Relaxed structures from a DFT study of these cases:
- the reaction Ba* + F* + Hacac(g) → Ba(acac)* + HF(g) at a top Ba atom (originally bonded to 7 F) on BaF2(111)
- the reaction Ba(acac)* + F* → Ba vacancy + BaF(acac)(g) at a top Ba atom (originally bonded to 7 F) on BaF2(111)
- the reaction Ba* + 2 F* → Ba vacancy + BaF2(g) at a top Ba atom (originally bonded to 7 F) on BaF2(111)
- the reaction Ba* + 2 F* + Hacac(g) → Ba vacancy + BaF(acac)(g) + HF(g) at a top Ba atom (originally bonded to 7 F) on BaF2(111)
- the etch reaction BaF2(s) + Hacac(g) → BaF(acac)(g) + HF(g) of bulk BaF2 (Fm-3m)
- the reaction Ba* + F* + Sn(acac)2(g) → Ba(acac)* + SnF(acac)(g) at a top Ba atom (originally bonded to 7 F) on BaF2(111)
- the reaction Ba* + 2 F* + Sn(acac)2(g) → Ba vacancy + BaF(acac)(g) + SnF(acac)(g) at a top Ba atom (originally bonded to 7 F) on BaF2(111)
- a top Ba atom (originally bonded to 7 F) carrying 1 acac (the surface has 1 F fewer) on BaF2(111)

They can include metastable forms and reference structures, such as a clean host or a free molecule. Learned potentials proposed many of the starting structures, and made any amorphous part.

A slab (Ba27C5F53H7O2), relaxed in r2SCAN+rVV10 with the first 18 atoms held:
94
Lattice="13.0726 0 0 6.5363 11.3212 0 0 0 27.5" pbc="T T F"
F 0 -0.001 6
F 4.357 -0.001 6
F 8.715 -0.001 6
F 2.179 3.773 6
F 6.536 3.773 6.001
F 10.894 3.773 6.001
F 4.357 7.547 6.001
F 8.715 7.547 6.001
F 13.072 7.547 6
Ba 4.357 2.515 6.801
Ba 8.715 2.515 6.802
Ba 13.072 2.515 6.801
Ba 6.536 6.289 6.801
Ba 10.893 6.289 6.801
Ba 15.251 6.289 6.801
Ba 8.715 10.063 6.801
Ba 13.072 10.063 6.801
Ba 17.43 10.063 6.801
F 2.179 1.257 7.684
F 6.539 1.258 7.714
F 10.891 1.259 7.712
F 4.357 5.034 7.717
F 8.714 5.031 7.712
F 13.072 5.033 7.717
F 6.535 8.802 7.71
F 10.894 8.803 7.706
F 15.251 8.803 7.692
F 4.367 2.521 9.438
F 8.715 2.52 9.446
F 13.067 2.52 9.437
F 6.538 6.286 9.44
F 10.89 6.284 9.438
F 15.25 6.289 9.438
F 8.713 10.052 9.43
F 13.071 10.064 9.435
F 17.429 10.064 9.434
Ba 2.183 1.248 10.298
Ba 10.895 8.798 10.345
Ba 15.251 8.804 10.335
Ba 6.549 1.254 10.364
Ba 10.884 1.254 10.361
Ba 4.36 5.05 10.36
Ba 8.713 5.031 10.354
Ba 13.072 5.043 10.358
Ba 6.526 8.796 10.357
F 0.007 0 11.23
F 2.181 3.762 11.217
F 10.894 11.316 11.235
F 6.523 3.784 11.283
F 10.906 3.789 11.277
F 8.715 7.543 11.267
F 13.057 7.547 11.274
F 17.429 7.553 11.287
F 15.254 11.305 11.287
F 2.193 1.243 12.928
F 15.227 8.738 12.919
F 6.543 1.262 13.003
F 10.896 1.282 12.992
F 8.711 5.026 13.002
F 4.292 5.077 13.032
F 13.146 5.075 13.04
F 6.541 8.788 12.997
F 10.897 8.791 12.993
Ba 2.199 3.681 13.818
Ba 0.031 0.011 13.851
Ba 4.345 0.003 13.861
Ba 6.535 3.775 13.91
Ba 10.89 3.773 13.898
Ba 8.706 7.543 13.9
Ba 13.06 7.608 13.935
Ba 17.401 7.618 13.977
Ba 15.264 11.249 13.965
F 17.552 10.134 14.58
F 4.353 2.504 14.707
F 8.717 2.508 14.718
F 13.086 2.523 14.708
F 6.521 6.295 14.714
F 10.902 6.29 14.701
F 8.723 10.064 14.691
F 12.966 10.107 14.69
O 15.271 6.045 15.252
O 15.357 8.827 15.699
H 13.74 4.144 16.412
C 14.74 6.056 16.415
C 14.74 8.535 16.748
C 14.441 4.711 17.035
H 15.367 4.131 17.092
C 14.407 7.208 17.134
H 13.566 10.257 17.085
C 14.305 9.671 17.64
H 15.162 10.318 17.836
H 14.023 4.793 18.037
H 13.918 7.073 18.089
H 13.871 9.342 18.582

A slab (Ba27C5F53H7O2), relaxed in r2SCAN+rVV10 with the first 18 atoms held:
94
Lattice="13.0726 0 0 6.5363 11.3212 0 0 0 27.5" pbc="T T F"
F 0 -0.001 6
F 4.357 -0.001 6
F 8.715 -0.001 6
F 2.179 3.773 6
F 6.536 3.773 6.001
F 10.894 3.773 6.001
F 4.357 7.547 6.001
F 8.715 7.547 6.001
F 13.072 7.547 6
Ba 4.357 2.515 6.801
Ba 8.715 2.515 6.802
Ba 13.072 2.515 6.801
Ba 6.536 6.289 6.801
Ba 10.893 6.289 6.801
Ba 15.251 6.289 6.801
Ba 8.715 10.063 6.801
Ba 13.072 10.063 6.801
Ba 17.43 10.063 6.801
F 2.178 1.258 7.712
F 6.534 1.26 7.71
F 10.896 1.258 7.711
F 4.36 5.029 7.716
F 8.713 5.032 7.693
F 13.072 5.028 7.713
F 6.538 8.804 7.716
F 10.891 8.805 7.706
F 15.25 8.804 7.683
F 4.354 2.515 9.439
F 8.716 2.515 9.434
F 13.076 2.512 9.445
F 6.536 6.289 9.437
F 10.895 6.29 9.434
F 15.251 6.277 9.438
F 8.712 10.068 9.437
F 13.064 10.069 9.429
F 17.436 10.065 9.437
Ba 8.714 5.032 10.335
Ba 10.887 8.807 10.345
Ba 15.241 8.805 10.298
Ba 2.179 1.259 10.354
Ba 6.534 1.27 10.357
Ba 10.896 1.267 10.36
Ba 4.372 5.019 10.361
Ba 13.063 5.021 10.364
Ba 6.547 8.798 10.358
F 13.069 7.548 11.234
F 17.418 7.55 11.218
F 15.248 11.313 11.229
F 4.353 0.001 11.265
F 2.195 3.779 11.283
F 6.541 3.771 11.288
F 10.879 3.778 11.287
F 8.722 7.56 11.272
F 6.544 11.301 11.276
F 8.668 5.086 12.92
F 15.231 8.798 12.928
F 10.914 1.243 12.99
F 2.175 1.263 13.002
F 6.517 1.262 12.996
F 13.073 5.022 13.001
F 4.429 5.064 13.033
F 6.536 8.719 13.039
F 10.88 8.811 12.992
Ba 17.339 7.574 13.821
Ba 0.001 0.003 13.898
Ba 4.358 0.01 13.901
Ba 2.182 3.773 13.91
Ba 8.774 7.529 13.935
Ba 13.081 7.555 13.861
Ba 15.245 11.288 13.851
Ba 6.611 3.763 13.977
Ba 10.826 3.798 13.964
F 8.715 2.375 14.573
F 4.37 2.525 14.716
F 13.065 2.519 14.717
F 15.241 6.298 14.708
F 10.985 6.359 14.685
F 17.428 10.048 14.706
F 8.711 10.055 14.7
F 13.069 10.055 14.691
O 6.315 6.394 15.253
O 8.683 4.929 15.702
C 6.596 6.858 16.412
H 5.434 8.678 16.399
C 8.745 5.62 16.744
C 5.585 7.795 17.03
H 10.822 5.795 17.071
C 7.764 6.577 17.126
H 4.621 7.28 17.104
C 9.952 5.44 17.631
H 10.096 4.376 17.828
H 5.873 8.13 18.024
H 7.899 7.078 18.074
H 9.884 5.981 18.573

A slab (Ba27C5F53H7O2), relaxed in r2SCAN+rVV10 with the first 18 atoms held:
94
Lattice="13.0726 0 0 6.5363 11.3212 0 0 0 27.5" pbc="T T F"
F 0 -0.001 6
F 4.357 -0.001 6
F 8.715 -0.001 6
F 2.179 3.773 6
F 6.536 3.773 6.001
F 10.894 3.773 6.001
F 4.357 7.547 6.001
F 8.715 7.547 6.001
F 13.072 7.547 6
Ba 4.357 2.515 6.801
Ba 8.715 2.515 6.802
Ba 13.072 2.515 6.801
Ba 6.536 6.289 6.801
Ba 10.893 6.289 6.801
Ba 15.251 6.289 6.801
Ba 8.715 10.063 6.801
Ba 13.072 10.063 6.801
Ba 17.43 10.063 6.801
F 2.176 1.258 7.711
F 6.537 1.26 7.709
F 10.893 1.258 7.712
F 4.358 5.032 7.692
F 8.712 5.029 7.716
F 13.073 5.028 7.714
F 6.534 8.804 7.716
F 10.895 8.804 7.684
F 15.253 8.805 7.706
F 4.355 2.515 9.434
F 8.718 2.515 9.44
F 13.068 2.513 9.445
F 6.536 6.29 9.437
F 10.894 6.277 9.438
F 15.25 6.29 9.434
F 8.708 10.065 9.436
F 13.08 10.069 9.429
F 17.432 10.067 9.437
Ba 4.358 5.032 10.335
Ba 10.904 8.805 10.298
Ba 15.258 8.807 10.346
Ba 2.176 1.267 10.36
Ba 6.538 1.27 10.356
Ba 10.893 1.259 10.354
Ba 8.7 5.019 10.361
Ba 13.081 5.022 10.366
Ba 6.525 8.799 10.358
F 8.727 7.55 11.217
F 13.077 7.548 11.235
F 10.895 11.313 11.227
F 8.719 0.001 11.264
F 2.193 3.778 11.287
F 6.531 3.77 11.286
F 10.878 3.779 11.284
F 17.422 7.56 11.275
F 6.528 11.302 11.275
F 4.403 5.085 12.917
F 10.914 8.797 12.929
F 2.157 1.242 12.99
F 6.554 1.261 12.994
F 10.897 1.262 13.002
F 13.073 5.023 13.004
F 8.643 5.064 13.033
F 6.536 8.72 13.036
F 15.265 8.809 12.992
Ba 8.805 7.574 13.821
Ba 10.898 11.285 13.85
Ba 8.714 0.01 13.9
Ba 13.071 0.001 13.897
Ba 10.891 3.773 13.911
Ba 17.372 7.527 13.934
Ba 13.066 7.554 13.865
Ba 2.248 3.797 13.963
Ba 6.462 3.761 13.976
F 4.357 2.372 14.573
F 8.702 2.524 14.714
F 13.08 2.517 14.713
F 10.904 6.297 14.709
F 15.161 6.357 14.69
F 8.715 10.046 14.707
F 13.075 10.057 14.686
F 17.434 10.054 14.7
O 6.753 6.397 15.247
O 4.394 4.92 15.694
C 6.481 6.841 16.416
H 7.643 8.66 16.418
C 4.337 5.596 16.746
C 7.497 7.769 17.039
H 15.325 5.683 17.068
C 5.321 6.545 17.136
H 8.461 7.254 17.098
C 3.139 5.396 17.64
H 3.049 4.334 17.881
H 7.216 8.089 18.04
H 5.194 7.032 18.093
H 16.253 5.975 18.561

A slab (Ba27C5F53H7O2), relaxed in r2SCAN+rVV10 with the first 18 atoms held:
94
Lattice="13.0726 0 0 6.5363 11.3212 0 0 0 27.5" pbc="T T F"
F 0 -0.001 6
F 4.357 -0.001 6
F 8.715 -0.001 6
F 2.179 3.773 6
F 6.536 3.773 6.001
F 10.894 3.773 6.001
F 4.357 7.547 6.001
F 8.715 7.547 6.001
F 13.072 7.547 6
Ba 4.357 2.515 6.801
Ba 8.715 2.515 6.802
Ba 13.072 2.515 6.801
Ba 6.536 6.289 6.801
Ba 10.893 6.289 6.801
Ba 15.251 6.289 6.801
Ba 8.715 10.063 6.801
Ba 13.072 10.063 6.801
Ba 17.43 10.063 6.801
F 2.181 1.256 7.696
F 6.536 1.259 7.711
F 10.89 1.259 7.706
F 4.356 5.033 7.73
F 8.713 5.031 7.711
F 13.072 5.032 7.699
F 6.538 8.802 7.704
F 10.896 8.803 7.708
F 15.251 8.804 7.692
F 4.363 2.524 9.443
F 8.708 2.521 9.444
F 13.072 2.513 9.432
F 6.532 6.283 9.443
F 10.885 6.285 9.435
F 15.253 6.288 9.436
F 8.722 10.056 9.431
F 13.072 10.07 9.434
F 17.434 10.063 9.431
Ba 2.186 1.252 10.323
Ba 10.889 1.258 10.35
Ba 13.072 5.035 10.341
Ba 6.54 8.8 10.339
Ba 15.251 8.804 10.333
Ba 6.539 1.261 10.358
Ba 4.342 5.046 10.381
Ba 8.71 5.03 10.356
Ba 10.904 8.797 10.351
F 2.178 3.755 11.247
F 6.543 11.318 11.234
F 6.505 3.792 11.297
F 10.895 3.778 11.263
F 8.72 7.545 11.266
F 13.071 7.548 11.256
F 4.373 7.559 11.271
F 10.899 11.315 11.255
F 15.251 11.315 11.268
F 15.26 8.759 12.923
F 2.193 1.234 12.965
F 6.546 1.262 12.997
F 10.892 1.264 12.975
F 8.713 5.024 13
F 13.113 5.045 12.952
F 6.551 8.8 12.988
F 10.913 8.789 13.002
F 4.222 5.118 13.099
Ba 2.137 3.668 13.893
Ba 6.527 3.779 13.915
Ba 10.91 3.771 13.897
Ba 8.731 7.539 13.9
Ba 13.074 7.563 13.937
Ba 17.473 7.651 13.934
Ba 6.561 11.318 13.864
Ba 10.906 11.31 13.887
Ba 15.265 11.282 13.914
F 4.358 2.499 14.689
F 8.71 2.512 14.693
F 13.046 2.453 14.696
F 6.54 6.301 14.699
F 10.89 6.278 14.718
F 8.73 10.055 14.692
F 13.052 10.089 14.705
F 17.505 10.146 14.664
O 14.26 5.497 15.589
O 15.399 8.055 15.637
C 13.707 5.889 16.657
C 14.746 8.161 16.711
H 11.747 5.157 16.969
H 14.17 10.172 17.005
H 13.001 3.909 17.068
C 13.871 7.173 17.21
C 12.755 4.935 17.338
H 15.879 9.853 17.352
C 14.867 9.463 17.465
H 13.34 7.391 18.128
H 12.743 5.056 18.421
H 14.612 9.372 18.519

A molecule (BaC5FH7O2), relaxed in r2SCAN+rVV10:
16
BaC5FH7O2
Ba -2.103 1.766 1.856
F -1.256 3.232 3.28
O -0.858 -0.404 1.671
C -0.069 -0.939 0.838
C 0.506 -2.277 1.231
C 0.298 -0.391 -0.404
C -0.151 0.829 -0.937
C 0.343 1.243 -2.301
O -0.951 1.628 -0.368
H 1.199 -2.677 0.494
H -0.312 -2.985 1.381
H 1.014 -2.175 2.192
H 0.987 -0.966 -1.008
H 1.043 0.532 -2.735
H 0.82 2.222 -2.223
H -0.513 1.361 -2.968
